Relaxed surfaces of SrSb2Te4 (R-3m)

Miller indices refer to the conventional cell with roughly a = 4.4 Å, c = 41.7 Å. A slab's termination, or an adsorbate's site, needn't be the most stable one. Unless it was free, the lattice is the bulk crystal's, which may come from another functional.

A (0001) slab (2 Sb, 1 Sr and 4 Te atoms), relaxed in r2SCAN+rVV10:
7
Lattice="4.3965 0 0 -2.1982 3.8075 0 0 0 26.7345" pbc="T T F"
Te 0 0 7.706
Sb 0 2.538 9.323
Te 2.198 1.269 11.297
Sr 0 0 13.367
Te 0 2.538 15.438
Sb 2.198 1.269 17.411
Te 0 0 19.029
